Relaxed structures from a DFT study of these cases:
- the reaction Cu* + CH3OH(g) → Cu(OCH3)* + H* (on O) at a top Cu atom (originally bonded to 1 O) on bare Cu2O(111)
- the reaction Cu(OCH3)* + H* (on O) → Cu vacancy holding 1 H + Cu(OCH3)(g) at a top Cu atom (originally bonded to 1 O) on bare Cu2O(111)
- the reaction Cu* + CH3OH(g) → Cu vacancy holding 1 H + Cu(OCH3)(g) at a top Cu atom (originally bonded to 1 O) on bare Cu2O(111)
- the vacancy left by removing a top Cu atom (originally bonded to 1 O) and putting 1 H in its place on bare Cu2O(111)
- the etch reaction 1/2 Cu2O(s) + CH3OH(g) → Cu(OCH3)(g) + 0.5 H2O(g) of bulk Cu2O (Pn-3m)
- a top Cu atom (originally bonded to 1 O) carrying 1 OCH3 (the surface has 1 H on its O atoms) on bare Cu2O(111)

They can include metastable forms and reference structures, such as a clean host or a free molecule. Learned potentials proposed many of the starting structures, and made any amorphous part.

A slab (1 C, 64 Cu, 4 H and 33 O atoms), relaxed in r2SCAN+rVV10 with the first 48 atoms held:
102
Lattice="11.9648 0 0 -5.9824 10.3618 0 0 0 27.5" pbc="T T F"
O 3.5 1.739 6
O 9.482 1.739 6
O 0.509 6.92 6
O 6.491 6.92 6
Cu -1.04 2.603 6.627
Cu 4.942 2.603 6.627
Cu -4.031 7.784 6.627
Cu 1.951 7.784 6.627
Cu 3.378 0.077 6.687
Cu 9.361 0.077 6.687
Cu 2.124 2.662 6.716
Cu 8.107 2.662 6.716
Cu 0.387 5.258 6.687
Cu 6.369 5.258 6.687
Cu -0.867 7.843 6.716
Cu 5.116 7.843 6.716
O 0.505 3.472 7.111
O 6.487 3.472 7.111
O -2.486 8.653 7.111
O 3.496 8.653 7.111
Cu -2.011 4.684 7.224
Cu 3.971 4.684 7.224
Cu -5.002 9.865 7.224
Cu 0.98 9.865 7.224
O -0.15 0.395 8.472
O 5.833 0.395 8.472
O -3.141 5.576 8.472
O 2.841 5.576 8.472
Cu 0.05 3.676 8.914
Cu 6.032 3.676 8.914
Cu -2.941 8.857 8.914
Cu 3.041 8.857 8.914
Cu 1.334 1.229 9.211
Cu 4.325 1.218 9.158
Cu 7.316 1.229 9.211
Cu 10.307 1.218 9.158
Cu -1.658 6.41 9.211
Cu 1.334 6.399 9.158
Cu 4.325 6.41 9.211
Cu 7.316 6.399 9.158
Cu 2.772 3.872 9.252
Cu 8.754 3.872 9.252
Cu -0.219 9.053 9.252
Cu 5.763 9.053 9.252
O 2.842 2.11 9.836
O 8.824 2.11 9.836
O -0.149 7.291 9.836
O 5.833 7.291 9.836
O -0.277 3.6 10.733
O 5.744 3.854 10.735
O -3.438 9.061 10.697
O 2.881 9.115 10.766
Cu -3.179 7.29 11.201
Cu 1.169 4.592 11.345
Cu 2.772 7.355 11.333
Cu -1.899 9.878 11.326
Cu 1.281 9.918 11.264
Cu 4.512 10.041 11.325
Cu -0.227 1.796 11.434
Cu 5.719 2.129 11.422
Cu -1.695 4.582 11.393
Cu 4.234 4.697 11.388
Cu 7.28 4.665 11.358
Cu -4.973 10.024 11.406
Cu 8.659 1.832 11.637
Cu 2.768 2.034 11.661
Cu -0.364 7.162 11.689
Cu 5.574 7.488 11.661
O 5.656 0.34 11.869
O -3.169 5.544 11.935
O 2.678 5.571 11.856
Cu 11.714 0.393 13.302
Cu 7.843 6.457 13.292
Cu -0.135 9.537 13.326
O 8.401 1.635 13.452
O 2.83 2.059 13.496
O -0.686 6.891 13.509
O 5.178 7.471 13.474
Cu 2.204 5.634 13.619
Cu 2.606 0.236 13.694
Cu 10.067 2.401 13.698
Cu 1.112 2.704 13.687
Cu 7.066 2.877 13.67
Cu 4.327 3.12 13.668
Cu -0.553 5.044 13.682
Cu 5.56 5.705 13.746
Cu -2.152 7.971 13.793
Cu 6.751 8.334 14.061
Cu 2.133 10.302 14.101
O -0.473 3.331 14.244
O 5.792 4.008 14.247
Cu 3.598 8.11 14.154
Cu 0.744 7.726 14.392
O -3.527 8.948 14.418
O 5.539 9.748 14.893
O 2.117 8.745 14.993
O 1.343 5.934 15.202
H 5.85 10.198 15.686
C 2.042 5.867 16.438
H 2.854 6.603 16.48
H 2.466 4.868 16.578
H 1.343 6.072 17.254

A slab (1 C, 64 Cu, 4 H and 33 O atoms, net moment 2 μB), relaxed in r2SCAN+rVV10 with the first 48 atoms held:
102
Lattice="11.9648 0 0 -5.9824 10.3618 0 0 0 27.5" pbc="T T F"
O 3.5 1.739 6
O 9.482 1.739 6
O 0.509 6.92 6
O 6.491 6.92 6
Cu -1.04 2.603 6.627
Cu 4.942 2.603 6.627
Cu -4.031 7.784 6.627
Cu 1.951 7.784 6.627
Cu 3.378 0.077 6.687
Cu 9.361 0.077 6.687
Cu 2.124 2.662 6.716
Cu 8.107 2.662 6.716
Cu 0.387 5.258 6.687
Cu 6.369 5.258 6.687
Cu -0.867 7.843 6.716
Cu 5.116 7.843 6.716
O 0.505 3.472 7.111
O 6.487 3.472 7.111
O -2.486 8.653 7.111
O 3.496 8.653 7.111
Cu -2.011 4.684 7.224
Cu 3.971 4.684 7.224
Cu -5.002 9.865 7.224
Cu 0.98 9.865 7.224
O -0.15 0.395 8.472
O 5.833 0.395 8.472
O -3.141 5.576 8.472
O 2.841 5.576 8.472
Cu 0.05 3.676 8.914
Cu 6.032 3.676 8.914
Cu -2.941 8.857 8.914
Cu 3.041 8.857 8.914
Cu 1.334 1.229 9.211
Cu 4.325 1.218 9.158
Cu 7.316 1.229 9.211
Cu 10.307 1.218 9.158
Cu -1.658 6.41 9.211
Cu 1.334 6.399 9.158
Cu 4.325 6.41 9.211
Cu 7.316 6.399 9.158
Cu 2.772 3.872 9.252
Cu 8.754 3.872 9.252
Cu -0.219 9.053 9.252
Cu 5.763 9.053 9.252
O 2.842 2.11 9.836
O 8.824 2.11 9.836
O -0.149 7.291 9.836
O 5.833 7.291 9.836
O -0.273 3.59 10.736
O 5.744 3.854 10.737
O -3.446 9.046 10.699
O 2.868 9.114 10.766
Cu -3.188 7.281 11.22
Cu 2.763 7.356 11.339
Cu -1.909 9.872 11.322
Cu 1.271 9.91 11.284
Cu 4.506 10.025 11.316
Cu -0.233 1.777 11.421
Cu 5.714 2.131 11.431
Cu -1.685 4.575 11.405
Cu 1.171 4.586 11.352
Cu 4.24 4.704 11.397
Cu 7.287 4.657 11.359
Cu -4.974 10.023 11.401
Cu 8.635 1.824 11.639
Cu 2.798 2.012 11.66
Cu -0.378 7.178 11.68
Cu 5.568 7.445 11.661
O 5.643 0.34 11.868
O -3.16 5.53 11.944
O 2.676 5.57 11.863
Cu 11.707 0.376 13.289
Cu 7.833 6.418 13.309
Cu -0.176 9.578 13.359
O 8.42 1.645 13.462
O 2.84 2.014 13.494
O -0.694 6.91 13.495
O 5.159 7.44 13.468
Cu -0.493 5.069 13.646
Cu 2.183 5.651 13.62
Cu 2.604 0.194 13.717
Cu 10.085 2.423 13.652
Cu 1.136 2.677 13.681
Cu 7.07 2.869 13.68
Cu 4.33 3.075 13.69
Cu 5.535 5.675 13.756
Cu -2.17 7.961 13.82
Cu 3.567 8.063 14.139
Cu 6.729 8.299 14.077
Cu 2.142 10.301 14.082
O -0.447 3.35 14.18
O 5.783 3.982 14.266
Cu 0.732 7.747 14.385
O -3.553 8.916 14.46
O 5.534 9.74 14.879
O 2.114 8.752 14.986
O 1.312 5.928 15.201
H 5.871 10.181 15.667
C 2.01 5.848 16.437
H 2.799 6.607 16.499
H 2.462 4.859 16.558
H 1.303 6.015 17.253

A slab (1 C, 64 Cu, 4 H and 33 O atoms), relaxed in r2SCAN+rVV10 with the first 48 atoms held:
102
Lattice="11.9648 0 0 -5.9824 10.3618 0 0 0 27.5" pbc="T T F"
O 3.5 1.739 6
O 9.482 1.739 6
O 0.509 6.92 6
O 6.491 6.92 6
Cu -1.04 2.603 6.627
Cu 4.942 2.603 6.627
Cu -4.031 7.784 6.627
Cu 1.951 7.784 6.627
Cu 3.378 0.077 6.687
Cu 9.361 0.077 6.687
Cu 2.124 2.662 6.716
Cu 8.107 2.662 6.716
Cu 0.387 5.258 6.687
Cu 6.369 5.258 6.687
Cu -0.867 7.843 6.716
Cu 5.116 7.843 6.716
O 0.505 3.472 7.111
O 6.487 3.472 7.111
O -2.486 8.653 7.111
O 3.496 8.653 7.111
Cu -2.011 4.684 7.224
Cu 3.971 4.684 7.224
Cu -5.002 9.865 7.224
Cu 0.98 9.865 7.224
O -0.15 0.395 8.472
O 5.833 0.395 8.472
O -3.141 5.576 8.472
O 2.841 5.576 8.472
Cu 0.05 3.676 8.914
Cu 6.032 3.676 8.914
Cu -2.941 8.857 8.914
Cu 3.041 8.857 8.914
Cu 1.334 1.229 9.211
Cu 4.325 1.218 9.158
Cu 7.316 1.229 9.211
Cu 10.307 1.218 9.158
Cu -1.658 6.41 9.211
Cu 1.334 6.399 9.158
Cu 4.325 6.41 9.211
Cu 7.316 6.399 9.158
Cu 2.772 3.872 9.252
Cu 8.754 3.872 9.252
Cu -0.219 9.053 9.252
Cu 5.763 9.053 9.252
O 2.842 2.11 9.836
O 8.824 2.11 9.836
O -0.149 7.291 9.836
O 5.833 7.291 9.836
O -0.278 3.602 10.733
O 5.744 3.85 10.735
O -3.439 9.059 10.697
O 2.881 9.115 10.767
Cu -3.182 7.289 11.204
Cu 1.172 4.592 11.342
Cu 2.773 7.355 11.332
Cu -1.9 9.876 11.325
Cu 1.28 9.918 11.264
Cu 4.512 10.042 11.322
Cu -0.226 1.799 11.434
Cu 5.716 2.124 11.421
Cu -1.696 4.581 11.397
Cu 4.236 4.697 11.387
Cu 7.28 4.662 11.356
Cu -4.971 10.026 11.407
Cu 8.663 1.828 11.636
Cu 2.765 2.032 11.66
Cu -0.364 7.156 11.689
Cu 5.575 7.491 11.661
O 5.654 0.337 11.871
O -3.172 5.542 11.936
O 2.68 5.571 11.853
Cu 11.715 0.397 13.303
Cu 7.844 6.449 13.298
Cu -0.132 9.537 13.328
O 8.405 1.632 13.452
O 2.826 2.057 13.494
O -0.683 6.89 13.511
O 5.179 7.464 13.473
Cu 2.206 5.635 13.615
Cu 2.593 0.233 13.687
Cu 10.069 2.4 13.704
Cu 1.104 2.695 13.682
Cu 7.067 2.871 13.675
Cu 4.327 3.114 13.661
Cu -0.555 5.041 13.683
Cu 5.557 5.697 13.746
Cu -2.152 7.968 13.79
Cu 6.75 8.334 14.053
Cu 2.135 10.302 14.108
O 5.791 4.001 14.248
Cu 3.603 8.108 14.159
O -0.473 3.33 14.252
Cu 0.747 7.726 14.394
O -3.528 8.945 14.414
O 5.524 9.741 14.885
O 2.121 8.744 14.996
O 1.345 5.933 15.199
H 5.822 10.19 15.684
C 2.046 5.863 16.434
H 2.86 6.597 16.476
H 2.468 4.863 16.573
H 1.35 6.07 17.251

A slab (1 C, 64 Cu, 4 H and 33 O atoms, net moment 2 μB), relaxed in r2SCAN+rVV10 with the first 48 atoms held:
102
Lattice="11.9648 0 0 -5.9824 10.3618 0 0 0 27.5" pbc="T T F"
O 3.5 1.739 6
O 9.482 1.739 6
O 0.509 6.92 6
O 6.491 6.92 6
Cu -1.04 2.603 6.627
Cu 4.942 2.603 6.627
Cu -4.031 7.784 6.627
Cu 1.951 7.784 6.627
Cu 3.378 0.077 6.687
Cu 9.361 0.077 6.687
Cu 2.124 2.662 6.716
Cu 8.107 2.662 6.716
Cu 0.387 5.258 6.687
Cu 6.369 5.258 6.687
Cu -0.867 7.843 6.716
Cu 5.116 7.843 6.716
O 0.505 3.472 7.111
O 6.487 3.472 7.111
O -2.486 8.653 7.111
O 3.496 8.653 7.111
Cu -2.011 4.684 7.224
Cu 3.971 4.684 7.224
Cu -5.002 9.865 7.224
Cu 0.98 9.865 7.224
O -0.15 0.395 8.472
O 5.833 0.395 8.472
O -3.141 5.576 8.472
O 2.841 5.576 8.472
Cu 0.05 3.676 8.914
Cu 6.032 3.676 8.914
Cu -2.941 8.857 8.914
Cu 3.041 8.857 8.914
Cu 1.334 1.229 9.211
Cu 4.325 1.218 9.158
Cu 7.316 1.229 9.211
Cu 10.307 1.218 9.158
Cu -1.658 6.41 9.211
Cu 1.334 6.399 9.158
Cu 4.325 6.41 9.211
Cu 7.316 6.399 9.158
Cu 2.772 3.872 9.252
Cu 8.754 3.872 9.252
Cu -0.219 9.053 9.252
Cu 5.763 9.053 9.252
O 2.842 2.11 9.836
O 8.824 2.11 9.836
O -0.149 7.291 9.836
O 5.833 7.291 9.836
O -0.274 3.591 10.736
O 5.744 3.855 10.737
O -3.446 9.046 10.698
O 2.868 9.113 10.766
Cu -3.187 7.28 11.22
Cu 2.762 7.355 11.34
Cu -1.909 9.872 11.322
Cu 1.27 9.91 11.284
Cu 4.506 10.025 11.315
Cu -0.233 1.777 11.42
Cu 5.714 2.131 11.431
Cu -1.685 4.575 11.405
Cu 1.17 4.586 11.353
Cu 4.24 4.705 11.398
Cu 7.287 4.658 11.358
Cu -4.973 10.023 11.4
Cu 8.638 1.823 11.639
Cu 2.797 2.008 11.66
Cu -0.378 7.179 11.68
Cu 5.567 7.445 11.661
O 5.642 0.34 11.867
O -3.16 5.53 11.945
O 2.676 5.57 11.864
Cu 11.707 0.376 13.288
Cu 7.831 6.419 13.307
Cu -0.177 9.58 13.36
O 8.423 1.644 13.462
O 2.841 2.01 13.494
O -0.694 6.913 13.495
O 5.154 7.439 13.468
Cu -0.49 5.072 13.644
Cu 2.179 5.653 13.621
Cu 2.602 0.191 13.719
Cu 10.087 2.424 13.652
Cu 1.137 2.675 13.679
Cu 7.072 2.869 13.68
Cu 4.33 3.072 13.689
Cu 5.533 5.674 13.754
Cu -2.172 7.962 13.82
Cu 3.564 8.062 14.14
Cu 6.725 8.298 14.077
Cu 2.142 10.302 14.083
O -0.445 3.352 14.177
O 5.783 3.98 14.263
Cu 0.731 7.749 14.387
O -3.557 8.913 14.461
O 5.53 9.741 14.877
O 2.113 8.754 14.989
O 1.309 5.93 15.201
H 5.864 10.182 15.666
C 2.007 5.847 16.437
H 2.801 6.601 16.498
H 2.453 4.856 16.559
H 1.302 6.019 17.254

A slab (1 C, 64 Cu, 4 H and 33 O atoms), relaxed in r2SCAN+rVV10 with the first 48 atoms held:
102
Lattice="11.9648 0 0 -5.9824 10.3618 0 0 0 27.5" pbc="T T F"
O 3.5 1.739 6
O 9.482 1.739 6
O 0.509 6.92 6
O 6.491 6.92 6
Cu -1.04 2.603 6.627
Cu 4.942 2.603 6.627
Cu -4.031 7.784 6.627
Cu 1.951 7.784 6.627
Cu 3.378 0.077 6.687
Cu 9.361 0.077 6.687
Cu 2.124 2.662 6.716
Cu 8.107 2.662 6.716
Cu 0.387 5.258 6.687
Cu 6.369 5.258 6.687
Cu -0.867 7.843 6.716
Cu 5.116 7.843 6.716
O 0.505 3.472 7.111
O 6.487 3.472 7.111
O -2.486 8.653 7.111
O 3.496 8.653 7.111
Cu -2.011 4.684 7.224
Cu 3.971 4.684 7.224
Cu -5.002 9.865 7.224
Cu 0.98 9.865 7.224
O -0.15 0.395 8.472
O 5.833 0.395 8.472
O -3.141 5.576 8.472
O 2.841 5.576 8.472
Cu 0.05 3.676 8.914
Cu 6.032 3.676 8.914
Cu -2.941 8.857 8.914
Cu 3.041 8.857 8.914
Cu 1.334 1.229 9.211
Cu 4.325 1.218 9.158
Cu 7.316 1.229 9.211
Cu 10.307 1.218 9.158
Cu -1.658 6.41 9.211
Cu 1.334 6.399 9.158
Cu 4.325 6.41 9.211
Cu 7.316 6.399 9.158
Cu 2.772 3.872 9.252
Cu 8.754 3.872 9.252
Cu -0.219 9.053 9.252
Cu 5.763 9.053 9.252
O 2.842 2.11 9.836
O 8.824 2.11 9.836
O -0.149 7.291 9.836
O 5.833 7.291 9.836
O -0.275 3.593 10.732
O 5.758 3.857 10.737
O -3.437 9.068 10.698
O 2.883 9.11 10.768
Cu -3.177 7.297 11.201
Cu 1.172 4.584 11.349
Cu 2.776 7.348 11.33
Cu -1.898 9.888 11.326
Cu 1.29 9.922 11.271
Cu 4.509 10.037 11.342
Cu -0.246 1.79 11.434
Cu 5.729 2.134 11.427
Cu -1.688 4.577 11.402
Cu 4.245 4.694 11.384
Cu 7.292 4.671 11.364
Cu -4.981 10.023 11.402
Cu 8.657 1.849 11.639
Cu 2.805 2.032 11.662
Cu -0.34 7.154 11.683
Cu 5.604 7.497 11.668
O 2.686 5.562 11.848
O 5.665 0.344 11.867
O -3.158 5.551 11.939
Cu 11.717 0.398 13.305
Cu 7.866 6.47 13.302
Cu -0.147 9.539 13.325
O 8.407 1.673 13.456
O 2.873 2.047 13.496
O -0.639 6.871 13.5
O 5.215 7.5 13.489
Cu 2.24 5.622 13.619
Cu 2.693 0.224 13.713
Cu 10.084 2.418 13.687
Cu 1.164 2.706 13.694
Cu 7.074 2.912 13.682
Cu 4.349 3.125 13.693
Cu -0.506 5.032 13.675
Cu 5.578 5.731 13.764
Cu -2.099 7.947 13.792
Cu 3.578 8.072 14.07
Cu 6.794 8.348 14.099
Cu 2.157 10.325 14.064
O -0.436 3.321 14.219
O 5.799 4.036 14.268
Cu 0.778 7.729 14.374
O -3.461 8.93 14.404
O 2.153 8.764 14.953
O 5.926 9.931 14.981
O 1.402 5.942 15.208
H 5.097 9.79 15.454
C 2.113 5.901 16.438
H 2.908 6.657 16.467
H 2.562 4.915 16.585
H 1.417 6.098 17.257

A slab (1 C, 64 Cu, 4 H and 33 O atoms, net moment 2 μB), relaxed in r2SCAN+rVV10 with the first 48 atoms held:
102
Lattice="11.9648 0 0 -5.9824 10.3618 0 0 0 27.5" pbc="T T F"
O 3.5 1.739 6
O 9.482 1.739 6
O 0.509 6.92 6
O 6.491 6.92 6
Cu -1.04 2.603 6.627
Cu 4.942 2.603 6.627
Cu -4.031 7.784 6.627
Cu 1.951 7.784 6.627
Cu 3.378 0.077 6.687
Cu 9.361 0.077 6.687
Cu 2.124 2.662 6.716
Cu 8.107 2.662 6.716
Cu 0.387 5.258 6.687
Cu 6.369 5.258 6.687
Cu -0.867 7.843 6.716
Cu 5.116 7.843 6.716
O 0.505 3.472 7.111
O 6.487 3.472 7.111
O -2.486 8.653 7.111
O 3.496 8.653 7.111
Cu -2.011 4.684 7.224
Cu 3.971 4.684 7.224
Cu -5.002 9.865 7.224
Cu 0.98 9.865 7.224
O -0.15 0.395 8.472
O 5.833 0.395 8.472
O -3.141 5.576 8.472
O 2.841 5.576 8.472
Cu 0.05 3.676 8.914
Cu 6.032 3.676 8.914
Cu -2.941 8.857 8.914
Cu 3.041 8.857 8.914
Cu 1.334 1.229 9.211
Cu 4.325 1.218 9.158
Cu 7.316 1.229 9.211
Cu 10.307 1.218 9.158
Cu -1.658 6.41 9.211
Cu 1.334 6.399 9.158
Cu 4.325 6.41 9.211
Cu 7.316 6.399 9.158
Cu 2.772 3.872 9.252
Cu 8.754 3.872 9.252
Cu -0.219 9.053 9.252
Cu 5.763 9.053 9.252
O 2.842 2.11 9.836
O 8.824 2.11 9.836
O -0.149 7.291 9.836
O 5.833 7.291 9.836
O -0.278 3.584 10.734
O 5.755 3.856 10.739
O -3.442 9.054 10.699
O 2.875 9.107 10.768
Cu -3.186 7.286 11.219
Cu 2.766 7.347 11.337
Cu -1.903 9.881 11.32
Cu 1.281 9.913 11.283
Cu 4.506 10.024 11.332
Cu -0.244 1.772 11.42
Cu 5.724 2.133 11.435
Cu -1.685 4.574 11.407
Cu 1.169 4.575 11.352
Cu 4.247 4.698 11.392
Cu 7.294 4.663 11.364
Cu -4.979 10.022 11.396
Cu 8.623 1.841 11.638
Cu 2.828 2.02 11.662
Cu -0.359 7.163 11.677
Cu 5.588 7.459 11.666
O 5.655 0.341 11.867
O -3.155 5.538 11.949
O 2.68 5.558 11.851
Cu 11.713 0.38 13.294
Cu 7.852 6.44 13.319
Cu -0.182 9.566 13.35
O 8.416 1.664 13.461
O 2.876 2.02 13.496
O -0.663 6.886 13.49
O 5.19 7.468 13.482
Cu 10.09 2.42 13.643
Cu -0.474 5.05 13.638
Cu 2.202 5.625 13.614
Cu 2.675 0.2 13.728
Cu 1.171 2.685 13.675
Cu 7.075 2.895 13.683
Cu 4.353 3.095 13.702
Cu 5.557 5.701 13.767
Cu -2.131 7.942 13.81
Cu 3.545 8.027 14.061
Cu 6.76 8.323 14.11
Cu 2.155 10.309 14.053
O -0.428 3.331 14.157
O 5.798 4.011 14.282
Cu 0.755 7.738 14.37
O -3.498 8.912 14.43
O 2.142 8.755 14.953
O 5.874 9.912 14.97
O 1.348 5.919 15.197
H 5.029 9.762 15.411
C 2.049 5.836 16.432
H 2.845 6.588 16.49
H 2.494 4.844 16.555
H 1.346 6.011 17.25

A molecule (1 C, 1 Cu, 3 H and 1 O atoms), relaxed in r2SCAN+rVV10:
6
pbc="F F F"
Cu 0.844 -0.077 -2.085
O 0.41 0.724 -0.594
C -0.187 -0.025 0.439
H -0.373 0.669 1.268
H -1.151 -0.463 0.153
H 0.457 -0.828 0.818
